Relaxed structures from a DFT study of the reaction GeH3* → GeH2* + H* (decomposition of an adsorbed fragment; the group's H moves to a surface Si atom that is three or more bonds from its site, and its Ge atom bonds to a surface Si atom that is two bonds from its site) at the two atoms of one dimer (Si-GeH3 and Si-H) on otherwise clean Si(001)-2×1

They can include metastable forms and reference structures, such as a clean host or a free molecule. Learned potentials proposed many of the starting structures, and made any amorphous part.

A slab (GeH36Si112), relaxed in r2SCAN+rVV10 with the first 64 atoms held:
149
Lattice="15.3748 0 0 0 15.3748 0 0 0 25" pbc="T T F"
H 1.922 0.789 6
H 5.766 0.789 6
H 9.609 0.789 6
H 13.453 0.789 6
H 1.922 3.055 6
H 5.766 3.055 6
H 9.609 3.055 6
H 13.453 3.055 6
H 1.922 4.633 6
H 5.766 4.633 6
H 9.609 4.633 6
H 13.453 4.633 6
H 1.922 6.899 6
H 5.766 6.899 6
H 9.609 6.899 6
H 13.453 6.899 6
H 1.922 8.476 6
H 5.766 8.476 6
H 9.609 8.476 6
H 13.453 8.476 6
H 1.922 10.742 6
H 5.766 10.742 6
H 9.609 10.742 6
H 13.453 10.742 6
H 1.922 12.32 6
H 5.766 12.32 6
H 9.609 12.32 6
H 13.453 12.32 6
H 1.922 14.586 6
H 5.766 14.586 6
H 9.609 14.586 6
H 13.453 14.586 6
Si 1.922 1.922 6.968
Si 5.766 1.922 6.968
Si 9.609 1.922 6.968
Si 13.453 1.922 6.968
Si 1.922 5.766 6.968
Si 5.766 5.766 6.968
Si 9.609 5.766 6.968
Si 13.453 5.766 6.968
Si 1.922 9.609 6.968
Si 5.766 9.609 6.968
Si 9.609 9.609 6.968
Si 13.453 9.609 6.968
Si 1.922 13.453 6.968
Si 5.766 13.453 6.968
Si 9.609 13.453 6.968
Si 13.453 13.453 6.968
Si 0 1.922 8.327
Si 3.844 1.922 8.327
Si 7.687 1.922 8.327
Si 11.531 1.922 8.327
Si 0 5.766 8.327
Si 3.844 5.766 8.327
Si 7.687 5.766 8.327
Si 11.531 5.766 8.327
Si 0 9.609 8.327
Si 3.844 9.609 8.327
Si 7.687 9.609 8.327
Si 11.531 9.609 8.327
Si 0 13.453 8.327
Si 3.844 13.453 8.327
Si 7.687 13.453 8.327
Si 11.531 13.453 8.327
Si 3.907 0 9.682
Si 7.673 0 9.686
Si 11.596 0 9.682
Si 15.358 0 9.688
Si 3.864 3.843 9.686
Si 7.63 3.844 9.688
Si 11.545 3.842 9.685
Si 15.314 3.842 9.679
Si 3.907 7.687 9.682
Si 7.66 7.687 9.679
Si 11.589 7.687 9.678
Si 15.358 7.687 9.685
Si 3.865 11.531 9.686
Si 7.63 11.53 9.688
Si 11.545 11.533 9.685
Si 15.314 11.533 9.679
Si 1.954 0 10.942
Si 9.643 0 10.941
Si 1.893 3.844 10.937
Si 1.953 7.688 10.941
Si 9.629 7.687 10.926
Si 1.893 11.531 10.938
Si 9.585 3.847 10.956
Si 9.585 11.528 10.956
Si 5.793 0 11.142
Si 13.479 0 11.145
Si 5.74 3.846 11.146
Si 13.426 3.836 11.132
Si 5.788 7.688 11.144
Si 13.475 7.688 11.135
Si 5.741 11.529 11.146
Si 13.426 11.539 11.132
Si 1.92 1.924 12.268
Si 9.611 1.918 12.276
Si 1.921 5.764 12.266
Si 9.576 5.779 12.259
Si 1.921 9.611 12.267
Si 9.577 9.596 12.259
Si 1.92 13.451 12.267
Si 9.61 13.457 12.275
Si 13.462 5.759 12.532
Si 13.461 9.616 12.532
Si 5.762 1.92 12.552
Si 13.449 1.923 12.554
Si 5.772 5.766 12.556
Si 5.772 9.609 12.556
Si 5.762 13.455 12.552
Si 13.449 13.452 12.554
Si 3.734 1.817 13.806
Si 11.425 1.804 13.818
Si 0.103 2.032 13.803
Si 7.789 2.016 13.807
Si 0.105 5.651 13.799
Si 7.808 5.718 13.796
Si 11.421 5.801 13.756
Si 3.738 5.873 13.8
Si 3.738 9.504 13.8
Si 11.421 9.573 13.756
Si 0.104 9.722 13.799
Si 7.808 9.656 13.796
Si 0.104 13.342 13.802
Si 7.79 13.357 13.807
Si 3.734 13.561 13.805
Si 11.423 13.571 13.817
Si 0.981 0 14.536
Si 2.849 3.847 14.538
Si 10.494 3.81 14.538
Si 0.979 7.687 14.526
Si 2.849 11.531 14.538
Si 10.493 11.564 14.538
Si 8.688 -0.001 14.551
Si 8.341 7.687 14.992
Si 10.741 7.687 15.001
Si 8.282 3.86 15.22
Si 3.198 7.689 15.249
Si 8.281 11.514 15.221
Si 3.203 0.001 15.259
Si 10.915 0 15.285
Si 0.623 3.843 15.267
Si 0.624 11.531 15.266
H 11.316 7.688 16.377
Ge 7.58 7.69 17.243
H 6.052 7.736 17.269
H 8.054 6.426 17.953
H 8.132 8.904 17.982

A slab (GeH36Si112), relaxed in r2SCAN+rVV10 with the first 64 atoms held:
149
Lattice="15.3748 0 0 0 15.3748 0 0 0 25" pbc="T T F"
H 1.922 0.789 6
H 5.766 0.789 6
H 9.609 0.789 6
H 13.453 0.789 6
H 1.922 3.055 6
H 5.766 3.055 6
H 9.609 3.055 6
H 13.453 3.055 6
H 1.922 4.633 6
H 5.766 4.633 6
H 9.609 4.633 6
H 13.453 4.633 6
H 1.922 6.899 6
H 5.766 6.899 6
H 9.609 6.899 6
H 13.453 6.899 6
H 1.922 8.476 6
H 5.766 8.476 6
H 9.609 8.476 6
H 13.453 8.476 6
H 1.922 10.742 6
H 5.766 10.742 6
H 9.609 10.742 6
H 13.453 10.742 6
H 1.922 12.32 6
H 5.766 12.32 6
H 9.609 12.32 6
H 13.453 12.32 6
H 1.922 14.586 6
H 5.766 14.586 6
H 9.609 14.586 6
H 13.453 14.586 6
Si 1.922 1.922 6.968
Si 5.766 1.922 6.968
Si 9.609 1.922 6.968
Si 13.453 1.922 6.968
Si 1.922 5.766 6.968
Si 5.766 5.766 6.968
Si 9.609 5.766 6.968
Si 13.453 5.766 6.968
Si 1.922 9.609 6.968
Si 5.766 9.609 6.968
Si 9.609 9.609 6.968
Si 13.453 9.609 6.968
Si 1.922 13.453 6.968
Si 5.766 13.453 6.968
Si 9.609 13.453 6.968
Si 13.453 13.453 6.968
Si 0 1.922 8.327
Si 3.844 1.922 8.327
Si 7.687 1.922 8.327
Si 11.531 1.922 8.327
Si 0 5.766 8.327
Si 3.844 5.766 8.327
Si 7.687 5.766 8.327
Si 11.531 5.766 8.327
Si 0 9.609 8.327
Si 3.844 9.609 8.327
Si 7.687 9.609 8.327
Si 11.531 9.609 8.327
Si 0 13.453 8.327
Si 3.844 13.453 8.327
Si 7.687 13.453 8.327
Si 11.531 13.453 8.327
Si 3.907 0 9.682
Si 7.672 0 9.686
Si 11.596 0 9.681
Si 15.358 0 9.687
Si 3.864 3.843 9.686
Si 7.63 3.844 9.688
Si 11.545 3.842 9.685
Si 15.314 3.842 9.679
Si 3.906 7.687 9.681
Si 7.66 7.687 9.679
Si 11.589 7.687 9.678
Si 15.359 7.687 9.685
Si 3.864 11.531 9.686
Si 7.63 11.531 9.688
Si 11.546 11.533 9.685
Si 15.314 11.533 9.68
Si 1.953 0.001 10.942
Si 9.643 0 10.941
Si 1.893 3.843 10.938
Si 1.953 7.687 10.941
Si 9.629 7.687 10.925
Si 1.893 11.531 10.94
Si 9.585 3.847 10.956
Si 9.585 11.528 10.955
Si 5.793 0 11.142
Si 13.479 0 11.145
Si 5.74 3.845 11.146
Si 13.426 3.837 11.133
Si 5.787 7.687 11.144
Si 13.475 7.687 11.134
Si 5.74 11.529 11.146
Si 13.426 11.538 11.133
Si 1.919 1.924 12.268
Si 9.611 1.917 12.276
Si 1.921 5.764 12.267
Si 9.577 5.779 12.258
Si 1.922 9.61 12.268
Si 9.576 9.596 12.258
Si 1.919 13.452 12.267
Si 9.61 13.457 12.275
Si 13.462 5.76 12.533
Si 13.461 9.615 12.533
Si 5.761 1.92 12.552
Si 13.449 1.923 12.553
Si 5.771 5.766 12.556
Si 5.771 9.609 12.555
Si 5.761 13.456 12.552
Si 13.448 13.452 12.554
Si 3.732 1.817 13.805
Si 11.425 1.803 13.818
Si 0.103 2.033 13.803
Si 7.789 2.015 13.807
Si 0.105 5.651 13.8
Si 7.808 5.719 13.793
Si 11.421 5.803 13.756
Si 3.738 5.873 13.803
Si 3.739 9.503 13.803
Si 11.42 9.572 13.756
Si 0.104 9.719 13.8
Si 7.808 9.656 13.793
Si 0.103 13.344 13.802
Si 7.789 13.358 13.807
Si 3.732 13.561 13.806
Si 11.424 13.572 13.817
Si 0.978 0.001 14.538
Si 2.846 3.847 14.538
Si 10.495 3.81 14.537
Si 0.982 7.686 14.528
Si 2.85 11.53 14.538
Si 10.493 11.565 14.537
Si 8.69 -0.001 14.551
Si 8.337 7.687 14.99
Si 10.737 7.687 15.003
Si 8.283 3.861 15.217
Si 8.281 11.513 15.22
Si 3.2 0.002 15.258
Si 10.916 0 15.287
Si 0.621 3.843 15.271
Si 3.201 7.688 15.256
Si 0.625 11.531 15.262
H 11.312 7.688 16.379
H 5.993 7.721 17.196
Ge 7.52 7.691 17.221
H 7.981 6.437 17.955
H 8.029 8.919 17.968

A slab (GeH36Si112), relaxed in r2SCAN+rVV10 with the first 64 atoms held:
149
Lattice="15.3748 0 0 0 15.3748 0 0 0 25" pbc="T T F"
H 1.922 0.789 6
H 5.766 0.789 6
H 9.609 0.789 6
H 13.453 0.789 6
H 1.922 3.055 6
H 5.766 3.055 6
H 9.609 3.055 6
H 13.453 3.055 6
H 1.922 4.633 6
H 5.766 4.633 6
H 9.609 4.633 6
H 13.453 4.633 6
H 1.922 6.899 6
H 5.766 6.899 6
H 9.609 6.899 6
H 13.453 6.899 6
H 1.922 8.476 6
H 5.766 8.476 6
H 9.609 8.476 6
H 13.453 8.476 6
H 1.922 10.742 6
H 5.766 10.742 6
H 9.609 10.742 6
H 13.453 10.742 6
H 1.922 12.32 6
H 5.766 12.32 6
H 9.609 12.32 6
H 13.453 12.32 6
H 1.922 14.586 6
H 5.766 14.586 6
H 9.609 14.586 6
H 13.453 14.586 6
Si 1.922 1.922 6.968
Si 5.766 1.922 6.968
Si 9.609 1.922 6.968
Si 13.453 1.922 6.968
Si 1.922 5.766 6.968
Si 5.766 5.766 6.968
Si 9.609 5.766 6.968
Si 13.453 5.766 6.968
Si 1.922 9.609 6.968
Si 5.766 9.609 6.968
Si 9.609 9.609 6.968
Si 13.453 9.609 6.968
Si 1.922 13.453 6.968
Si 5.766 13.453 6.968
Si 9.609 13.453 6.968
Si 13.453 13.453 6.968
Si 0 1.922 8.327
Si 3.844 1.922 8.327
Si 7.687 1.922 8.327
Si 11.531 1.922 8.327
Si 0 5.766 8.327
Si 3.844 5.766 8.327
Si 7.687 5.766 8.327
Si 11.531 5.766 8.327
Si 0 9.609 8.327
Si 3.844 9.609 8.327
Si 7.687 9.609 8.327
Si 11.531 9.609 8.327
Si 0 13.453 8.327
Si 3.844 13.453 8.327
Si 7.687 13.453 8.327
Si 11.531 13.453 8.327
Si 3.908 0 9.681
Si 7.672 0 9.689
Si 11.594 0 9.681
Si 15.359 0 9.687
Si 3.862 3.842 9.686
Si 7.635 3.842 9.685
Si 11.549 3.841 9.685
Si 15.324 3.843 9.687
Si 3.895 7.687 9.681
Si 7.658 7.687 9.678
Si 11.587 7.687 9.677
Si 15.347 7.687 9.68
Si 3.862 11.532 9.686
Si 7.634 11.533 9.685
Si 11.55 11.533 9.685
Si 15.324 11.532 9.687
Si 1.956 0 10.941
Si 9.643 0 10.943
Si 1.936 7.687 10.936
Si 9.627 7.687 10.924
Si 1.902 3.846 10.959
Si 9.588 3.846 10.954
Si 1.902 11.528 10.959
Si 9.588 11.529 10.953
Si 5.791 0 11.144
Si 13.478 0 11.143
Si 5.743 3.837 11.134
Si 13.43 3.837 11.135
Si 5.779 7.688 11.135
Si 13.468 7.688 11.136
Si 5.743 11.538 11.134
Si 13.43 11.538 11.134
Si 1.922 1.916 12.276
Si 9.609 1.919 12.278
Si 1.891 5.779 12.271
Si 9.577 5.778 12.255
Si 1.891 9.596 12.271
Si 9.578 9.597 12.254
Si 1.922 13.458 12.275
Si 9.609 13.456 12.277
Si 5.779 5.757 12.533
Si 13.461 5.758 12.534
Si 5.779 9.618 12.533
Si 13.461 9.617 12.534
Si 5.758 1.92 12.554
Si 13.445 1.92 12.553
Si 5.758 13.455 12.555
Si 13.446 13.455 12.553
Si 3.734 1.801 13.82
Si 11.422 1.805 13.821
Si 0.099 2.016 13.804
Si 7.785 2.019 13.807
Si 0.103 5.696 13.796
Si 7.804 5.707 13.783
Si 3.742 5.801 13.759
Si 11.417 5.804 13.755
Si 3.742 9.574 13.76
Si 11.417 9.572 13.754
Si 0.103 9.678 13.796
Si 7.805 9.668 13.782
Si 0.1 13.359 13.803
Si 7.786 13.355 13.806
Si 3.733 13.575 13.819
Si 11.422 13.571 13.82
Si 0.99 0 14.549
Si 2.808 3.811 14.531
Si 10.49 3.812 14.536
Si 2.808 11.565 14.531
Si 10.489 11.564 14.536
Si 8.679 0 14.55
Si 0.67 7.687 14.894
Si 3.053 7.688 15.002
Si 8.312 7.688 14.964
Si 10.727 7.688 15.003
Si 0.596 3.85 15.226
Si 8.277 3.862 15.224
Si 0.596 11.524 15.226
Si 8.276 11.513 15.225
Si 3.214 0 15.288
Si 10.904 0.001 15.283
H 3.605 7.688 16.386
H 11.29 7.689 16.383
Ge 7.333 7.691 17.102
H 7.51 6.404 17.912
H 7.644 8.907 17.978

A slab (GeH36Si112), relaxed in r2SCAN+rVV10 with the first 64 atoms held:
149
Lattice="15.3748 0 0 0 15.3748 0 0 0 25" pbc="T T F"
H 1.922 0.789 6
H 5.766 0.789 6
H 9.609 0.789 6
H 13.453 0.789 6
H 1.922 3.055 6
H 5.766 3.055 6
H 9.609 3.055 6
H 13.453 3.055 6
H 1.922 4.633 6
H 5.766 4.633 6
H 9.609 4.633 6
H 13.453 4.633 6
H 1.922 6.899 6
H 5.766 6.899 6
H 9.609 6.899 6
H 13.453 6.899 6
H 1.922 8.476 6
H 5.766 8.476 6
H 9.609 8.476 6
H 13.453 8.476 6
H 1.922 10.742 6
H 5.766 10.742 6
H 9.609 10.742 6
H 13.453 10.742 6
H 1.922 12.32 6
H 5.766 12.32 6
H 9.609 12.32 6
H 13.453 12.32 6
H 1.922 14.586 6
H 5.766 14.586 6
H 9.609 14.586 6
H 13.453 14.586 6
Si 1.922 1.922 6.968
Si 5.766 1.922 6.968
Si 9.609 1.922 6.968
Si 13.453 1.922 6.968
Si 1.922 5.766 6.968
Si 5.766 5.766 6.968
Si 9.609 5.766 6.968
Si 13.453 5.766 6.968
Si 1.922 9.609 6.968
Si 5.766 9.609 6.968
Si 9.609 9.609 6.968
Si 13.453 9.609 6.968
Si 1.922 13.453 6.968
Si 5.766 13.453 6.968
Si 9.609 13.453 6.968
Si 13.453 13.453 6.968
Si 0 1.922 8.327
Si 3.844 1.922 8.327
Si 7.687 1.922 8.327
Si 11.531 1.922 8.327
Si 0 5.766 8.327
Si 3.844 5.766 8.327
Si 7.687 5.766 8.327
Si 11.531 5.766 8.327
Si 0 9.609 8.327
Si 3.844 9.609 8.327
Si 7.687 9.609 8.327
Si 11.531 9.609 8.327
Si 0 13.453 8.327
Si 3.844 13.453 8.327
Si 7.687 13.453 8.327
Si 11.531 13.453 8.327
Si 3.908 0 9.681
Si 7.672 0 9.688
Si 11.594 0 9.681
Si 15.358 0 9.688
Si 3.862 3.842 9.685
Si 7.635 3.842 9.684
Si 11.55 3.841 9.685
Si 15.324 3.843 9.688
Si 3.894 7.687 9.681
Si 7.658 7.687 9.678
Si 11.587 7.687 9.677
Si 15.347 7.687 9.68
Si 3.862 11.533 9.685
Si 7.635 11.533 9.684
Si 11.55 11.534 9.685
Si 15.323 11.531 9.688
Si 1.956 0 10.941
Si 9.643 0.001 10.944
Si 1.935 7.687 10.937
Si 9.627 7.688 10.923
Si 1.903 3.848 10.959
Si 9.589 3.845 10.954
Si 1.902 11.526 10.959
Si 9.589 11.531 10.953
Si 5.791 0 11.143
Si 13.477 0 11.144
Si 5.743 3.837 11.132
Si 13.428 3.837 11.136
Si 5.779 7.688 11.135
Si 13.468 7.688 11.136
Si 5.743 11.538 11.132
Si 13.429 11.538 11.136
Si 1.923 1.917 12.275
Si 9.607 1.919 12.278
Si 1.889 5.779 12.272
Si 9.577 5.778 12.255
Si 1.89 9.595 12.273
Si 9.578 9.598 12.253
Si 1.923 13.457 12.274
Si 9.608 13.457 12.277
Si 5.778 5.756 12.532
Si 13.46 5.759 12.535
Si 5.778 9.619 12.531
Si 13.46 9.617 12.535
Si 5.759 1.921 12.551
Si 13.444 1.919 12.555
Si 5.759 13.455 12.552
Si 13.444 13.455 12.555
Si 3.736 1.803 13.817
Si 11.42 1.803 13.822
Si 0.1 2.015 13.802
Si 7.784 2.021 13.807
Si 0.102 5.7 13.797
Si 7.803 5.706 13.781
Si 3.742 5.803 13.759
Si 11.415 5.805 13.755
Si 3.742 9.573 13.76
Si 11.416 9.571 13.755
Si 0.102 9.674 13.797
Si 7.805 9.67 13.779
Si 0.1 13.358 13.802
Si 7.785 13.354 13.806
Si 3.736 13.573 13.818
Si 11.419 13.572 13.822
Si 0.997 -0.001 14.542
Si 2.809 3.811 14.528
Si 10.49 3.812 14.535
Si 2.808 11.565 14.528
Si 10.49 11.563 14.536
Si 8.67 0 14.553
Si 0.669 7.687 14.902
Si 3.051 7.688 15.004
Si 8.305 7.688 14.959
Si 10.72 7.688 15.004
Si 0.596 3.851 15.223
Si 8.276 3.863 15.226
Si 0.596 11.523 15.224
Si 8.276 11.512 15.225
Si 3.22 0 15.284
Si 10.896 0 15.285
H 3.608 7.687 16.386
H 11.28 7.688 16.385
Ge 7.322 7.693 17.093
H 7.455 6.397 17.896
H 7.647 8.896 17.979

A slab (GeH36Si112), relaxed in r2SCAN+rVV10 with the first 64 atoms held:
149
Lattice="15.3748 0 0 0 15.3748 0 0 0 25" pbc="T T F"
H 1.922 0.789 6
H 5.766 0.789 6
H 9.609 0.789 6
H 13.453 0.789 6
H 1.922 3.055 6
H 5.766 3.055 6
H 9.609 3.055 6
H 13.453 3.055 6
H 1.922 4.633 6
H 5.766 4.633 6
H 9.609 4.633 6
H 13.453 4.633 6
H 1.922 6.899 6
H 5.766 6.899 6
H 9.609 6.899 6
H 13.453 6.899 6
H 1.922 8.476 6
H 5.766 8.476 6
H 9.609 8.476 6
H 13.453 8.476 6
H 1.922 10.742 6
H 5.766 10.742 6
H 9.609 10.742 6
H 13.453 10.742 6
H 1.922 12.32 6
H 5.766 12.32 6
H 9.609 12.32 6
H 13.453 12.32 6
H 1.922 14.586 6
H 5.766 14.586 6
H 9.609 14.586 6
H 13.453 14.586 6
Si 1.922 1.922 6.968
Si 5.766 1.922 6.968
Si 9.609 1.922 6.968
Si 13.453 1.922 6.968
Si 1.922 5.766 6.968
Si 5.766 5.766 6.968
Si 9.609 5.766 6.968
Si 13.453 5.766 6.968
Si 1.922 9.609 6.968
Si 5.766 9.609 6.968
Si 9.609 9.609 6.968
Si 13.453 9.609 6.968
Si 1.922 13.453 6.968
Si 5.766 13.453 6.968
Si 9.609 13.453 6.968
Si 13.453 13.453 6.968
Si 0 1.922 8.327
Si 3.844 1.922 8.327
Si 7.687 1.922 8.327
Si 11.531 1.922 8.327
Si 0 5.766 8.327
Si 3.844 5.766 8.327
Si 7.687 5.766 8.327
Si 11.531 5.766 8.327
Si 0 9.609 8.327
Si 3.844 9.609 8.327
Si 7.687 9.609 8.327
Si 11.531 9.609 8.327
Si 0 13.453 8.327
Si 3.844 13.453 8.327
Si 7.687 13.453 8.327
Si 11.531 13.453 8.327
Si 15.346 -0.001 9.691
Si 3.867 3.845 9.696
Si 7.634 3.846 9.693
Si 15.318 3.844 9.688
Si 11.53 3.85 9.701
Si 3.887 7.679 9.669
Si 7.662 7.682 9.672
Si 11.603 7.675 9.665
Si 15.352 7.685 9.676
Si 3.86 11.539 9.677
Si 7.643 11.536 9.676
Si 11.578 11.546 9.665
Si 15.332 11.534 9.684
Si 3.905 15.373 9.687
Si 7.668 15.372 9.697
Si 11.564 15.366 9.705
Si 1.947 0.001 10.941
Si 1.938 7.686 10.935
Si 9.644 7.652 10.898
Si 9.619 11.565 10.907
Si 1.898 3.845 10.959
Si 9.567 3.871 10.994
Si 1.908 11.528 10.959
Si 9.609 15.351 11.001
Si 13.422 3.843 11.138
Si 5.768 7.661 11.107
Si 13.478 7.685 11.13
Si 13.446 11.543 11.13
Si 5.743 11.555 11.11
Si 5.792 -0.001 11.157
Si 5.752 3.844 11.157
Si 13.462 15.371 11.151
Si 9.715 9.606 12.11
Si 1.915 1.916 12.278
Si 9.587 1.926 12.295
Si 1.884 5.778 12.268
Si 9.545 5.81 12.329
Si 1.914 9.595 12.27
Si 9.592 13.409 12.345
Si 1.917 13.458 12.274
Si 5.756 9.608 12.443
Si 13.453 5.765 12.541
Si 13.493 9.616 12.514
Si 5.758 1.921 12.571
Si 13.437 1.924 12.553
Si 5.788 5.771 12.569
Si 5.756 13.446 12.572
Si 13.433 13.45 12.565
Si 7.868 9.596 13.461
Si 11.451 9.611 13.696
Si 3.725 1.8 13.823
Si 11.411 1.832 13.818
Si 0.09 2.018 13.804
Si 7.781 2.026 13.836
Si 0.1 5.701 13.798
Si 3.732 5.799 13.756
Si 11.42 5.83 13.786
Si 3.769 9.572 13.758
Si 0.123 9.676 13.787
Si 0.095 13.356 13.801
Si 11.405 13.496 13.838
Si 3.725 13.578 13.816
Si 7.778 5.782 13.916
Si 7.75 13.336 13.896
Si 0.977 0 14.55
Si 2.799 3.809 14.534
Si 2.821 11.561 14.525
Si 8.685 -0.001 14.585
Si 10.493 3.842 14.561
Si 0.677 7.691 14.897
Si 10.804 11.493 14.91
Si 3.06 7.688 14.997
Si 10.769 7.76 14.974
Si 8.371 7.874 14.969
Si 8.424 11.299 14.979
Si 0.587 3.853 15.226
Si 0.611 11.52 15.218
Si 10.905 15.365 15.222
Si 3.202 0 15.288
Si 8.287 3.87 15.257
H 3.618 7.686 16.379
H 11.325 7.784 16.359
H 6.122 9.626 16.592
Ge 7.66 9.597 16.587
H 8.142 9.598 18.046

A slab (GeH36Si112), relaxed in r2SCAN+rVV10 with the first 64 atoms held:
149
Lattice="15.3748 0 0 0 15.3748 0 0 0 25" pbc="T T F"
H 1.922 0.789 6
H 5.766 0.789 6
H 9.609 0.789 6
H 13.453 0.789 6
H 1.922 3.055 6
H 5.766 3.055 6
H 9.609 3.055 6
H 13.453 3.055 6
H 1.922 4.633 6
H 5.766 4.633 6
H 9.609 4.633 6
H 13.453 4.633 6
H 1.922 6.899 6
H 5.766 6.899 6
H 9.609 6.899 6
H 13.453 6.899 6
H 1.922 8.476 6
H 5.766 8.476 6
H 9.609 8.476 6
H 13.453 8.476 6
H 1.922 10.742 6
H 5.766 10.742 6
H 9.609 10.742 6
H 13.453 10.742 6
H 1.922 12.32 6
H 5.766 12.32 6
H 9.609 12.32 6
H 13.453 12.32 6
H 1.922 14.586 6
H 5.766 14.586 6
H 9.609 14.586 6
H 13.453 14.586 6
Si 1.922 1.922 6.968
Si 5.766 1.922 6.968
Si 9.609 1.922 6.968
Si 13.453 1.922 6.968
Si 1.922 5.766 6.968
Si 5.766 5.766 6.968
Si 9.609 5.766 6.968
Si 13.453 5.766 6.968
Si 1.922 9.609 6.968
Si 5.766 9.609 6.968
Si 9.609 9.609 6.968
Si 13.453 9.609 6.968
Si 1.922 13.453 6.968
Si 5.766 13.453 6.968
Si 9.609 13.453 6.968
Si 13.453 13.453 6.968
Si 0 1.922 8.327
Si 3.844 1.922 8.327
Si 7.687 1.922 8.327
Si 11.531 1.922 8.327
Si 0 5.766 8.327
Si 3.844 5.766 8.327
Si 7.687 5.766 8.327
Si 11.531 5.766 8.327
Si 0 9.609 8.327
Si 3.844 9.609 8.327
Si 7.687 9.609 8.327
Si 11.531 9.609 8.327
Si 0 13.453 8.327
Si 3.844 13.453 8.327
Si 7.687 13.453 8.327
Si 11.531 13.453 8.327
Si 3.908 0 9.681
Si 7.674 0 9.686
Si 11.596 0 9.682
Si 15.357 0 9.688
Si 3.864 3.843 9.686
Si 7.631 3.844 9.688
Si 11.546 3.842 9.686
Si 15.314 3.842 9.68
Si 3.907 7.687 9.681
Si 7.66 7.687 9.678
Si 11.59 7.687 9.678
Si 15.358 7.687 9.685
Si 3.864 11.531 9.686
Si 7.631 11.53 9.688
Si 11.546 11.533 9.685
Si 15.314 11.533 9.68
Si 1.954 0 10.94
Si 9.644 0 10.942
Si 1.893 3.843 10.939
Si 1.953 7.687 10.941
Si 9.63 7.688 10.925
Si 1.893 11.531 10.939
Si 9.585 3.847 10.956
Si 9.586 11.529 10.955
Si 5.794 0 11.14
Si 13.479 0 11.146
Si 5.74 3.847 11.145
Si 13.427 3.836 11.135
Si 5.788 7.687 11.143
Si 13.475 7.688 11.135
Si 5.74 11.528 11.144
Si 13.427 11.539 11.135
Si 1.922 1.922 12.267
Si 9.61 1.918 12.277
Si 1.922 5.765 12.267
Si 9.576 5.779 12.258
Si 1.923 9.61 12.268
Si 9.577 9.596 12.257
Si 1.922 13.452 12.266
Si 9.61 13.457 12.276
Si 5.762 1.92 12.548
Si 13.462 5.76 12.534
Si 13.461 9.615 12.534
Si 5.762 13.455 12.548
Si 13.448 1.922 12.557
Si 5.771 5.766 12.555
Si 5.772 9.608 12.554
Si 13.448 13.453 12.558
Si 3.736 1.816 13.804
Si 11.422 1.802 13.821
Si 0.106 2.028 13.803
Si 7.787 2.019 13.805
Si 0.106 5.653 13.8
Si 7.808 5.719 13.794
Si 11.419 5.803 13.756
Si 3.739 5.873 13.802
Si 3.74 9.503 13.802
Si 11.419 9.573 13.756
Si 0.105 9.721 13.801
Si 7.809 9.656 13.792
Si 0.106 13.345 13.803
Si 7.787 13.355 13.805
Si 3.736 13.56 13.803
Si 11.422 13.573 13.821
Si 0.994 0 14.536
Si 2.854 3.846 14.538
Si 10.492 3.81 14.536
Si 0.983 7.687 14.529
Si 2.854 11.53 14.537
Si 10.491 11.565 14.537
Si 8.677 -0.001 14.551
Si 8.336 7.688 14.99
Si 10.737 7.688 15.003
Si 8.281 3.862 15.22
Si 8.279 11.512 15.222
Si 3.218 0.001 15.264
Si 10.903 0 15.288
Si 0.628 3.842 15.263
Si 3.203 7.688 15.255
Si 0.628 11.532 15.263
H 11.311 7.688 16.379
Ge 7.532 7.704 17.226
H 6.007 7.788 17.213
H 7.953 6.429 17.949
H 8.09 8.908 17.977
